Relaxed point defects in AgBaYSe3 (Cmcm)

Each is one defect in a periodic cell, named by the atoms that it adds and removes. Nearby atoms may have rearranged, and its site needn't be the most stable one. Unless it was free, the lattice is the bulk crystal's, which may come from another functional.

One interstitial H atom (Ag8Ba8HSe24Y8, charge +1), relaxed in r2SCAN:
49
Lattice="-6.4132 -7.1094 0 4.2755 0 10.7489 -10.6887 7.1094 0" pbc="T T T"
H -6.327 -3.32 0.495
Se -10.721 -1.95 0.526
Se -2.125 -1.921 0.538
Se -6.395 -1.829 0.457
Se -8.559 5.172 0.531
Se -6.403 -5.966 2.675
Ag -10.712 -0.498 2.697
Ag -14.979 -0.448 2.683
Ag -2.11 -0.437 2.686
Se -8.561 1.042 2.664
Se -12.82 1.086 2.679
Se -4.29 1.054 2.678
Ba -10.673 3.542 2.695
Ba -6.433 3.529 2.677
Ba -8.612 -3.587 2.832
Ba -4.205 -3.569 2.817
Ag -6.43 -0.5 2.752
Se -2.116 -1.913 4.843
Se -8.559 5.178 4.831
Se -10.71 -1.954 4.86
Se -6.414 -1.966 4.867
Y -12.828 -0.026 5.363
Y -8.563 -0.018 5.381
Y -4.278 -0.002 5.391
Y 0.014 0.013 5.367
Se -4.268 -5.18 5.893
Se -10.677 1.911 5.871
Se -6.42 1.912 5.887
Se -2.145 1.922 5.92
Ba -2.116 -3.549 7.879
Ag -6.421 0.449 8.042
Ba -8.557 3.564 8.019
Ba -6.434 -3.56 8.068
Se -8.566 -1.104 8.064
Se -4.291 -1.114 8.071
Se 0.029 -1.071 8.065
Ag -2.141 0.436 8.068
Ag -10.686 0.475 8.056
Ag 2.174 0.474 8.06
Ba -4.281 3.549 8.051
Se -6.403 6.009 8.058
Se -4.197 -5.114 10.2
Se -10.701 1.961 10.208
Se -6.467 1.951 10.195
Se -2.141 1.802 10.28
Y -12.787 -0.003 10.739
Y -8.596 -0.006 10.746
Y -4.466 0.059 10.712
Y 0.192 0.088 10.713

One interstitial H atom (Ag8Ba8HSe24Y8, charge -1), loosely relaxed in r2SCAN:
49
Lattice="-6.4132 -7.1094 0 4.2755 0 10.7489 -10.6887 7.1094 0" pbc="T T T"
Y -8.551 0.005 0.004
Y -12.83 -0.169 0.182
Se -10.471 -1.986 0.488
Se -6.385 -1.916 0.535
Se -2.184 -1.921 0.532
Se -8.786 5.117 0.458
H -12.855 -1.328 1.83
Ag -14.932 -0.439 2.648
Ba -6.415 3.567 2.581
Se -6.417 -6.002 2.68
Ba -8.547 -3.54 2.7
Ba -4.291 -3.52 2.68
Ag -10.731 -0.438 2.669
Ag -6.427 -0.437 2.693
Ag -2.143 -0.442 2.687
Se -8.561 1.104 2.709
Se -4.275 1.108 2.688
Se -12.828 1.272 2.748
Ba -10.678 3.593 2.702
Se -10.694 -1.918 4.834
Se -2.143 -1.908 4.85
Se -8.556 5.204 4.823
Se -6.413 -1.917 4.851
Y -12.828 0.017 5.335
Y -8.563 -0.005 5.404
Y -4.276 0.021 5.381
Y 0.012 0.011 5.36
Se -4.284 -5.161 5.911
Se -10.673 1.933 5.946
Se -6.423 1.925 5.928
Se -2.132 1.944 5.907
Se -4.248 -1.097 8.044
Se -6.442 6.002 8.018
Ba -2.131 -3.576 8.08
Ba -6.399 -3.542 8.068
Se -8.556 -1.139 8.104
Se 0.006 -1.122 8.052
Ag -10.688 0.418 8.084
Ag -6.413 0.425 8.074
Ag -2.109 0.456 8.052
Ag 2.129 0.454 8.05
Ba -8.551 3.5 8.147
Ba -4.305 3.55 8.084
Se -4.286 -5.182 10.204
Se -10.699 1.89 10.242
Se -6.418 1.872 10.244
Se -2.117 1.94 10.205
Y 0.004 0.004 10.742
Y -6.427 7.104 10.72
